Relaxed structures from a DFT study of a free-standing (100) film of 4 cation layers cut from tetragonal (P42/nmc) HfO2; indexed on a 3.6 × 3.6 × 5.2 Å cell, bare

They can include metastable forms, forms that only their symmetry keeps from distorting, and reference structures, such as a clean host or a free molecule. Many lattices were held, and may come from another functional. Learned potentials proposed many of the starting structures, and made any amorphous part.

A film (8 Hf and 16 O atoms), relaxed in r2SCAN+rVV10:
24
Lattice="5.1571 0 0 0 7.1306 0 0 0 19.6" pbc="T T F"
O 0.928 1.779 6.98
O 3.334 1.78 7.036
O 0.928 5.344 6.98
O 3.334 5.345 7.036
Hf 2.066 3.562 7.388
Hf 2.066 7.127 7.388
Hf 4.696 1.78 8.501
Hf 4.696 5.345 8.501
O 0.645 3.562 8.788
O 0.645 7.127 8.788
O 3.325 3.563 8.954
O 3.325 7.128 8.954
O 4.408 1.78 10.646
O 4.408 5.345 10.646
O 1.932 1.78 10.812
O 1.932 5.346 10.812
Hf 3.037 3.563 11.099
Hf 3.037 7.128 11.099
Hf 0.51 1.78 12.212
Hf 0.51 5.345 12.212
O 1.648 3.563 12.62
O 4.399 3.562 12.564
O 1.648 7.128 12.62
O 4.399 7.128 12.564
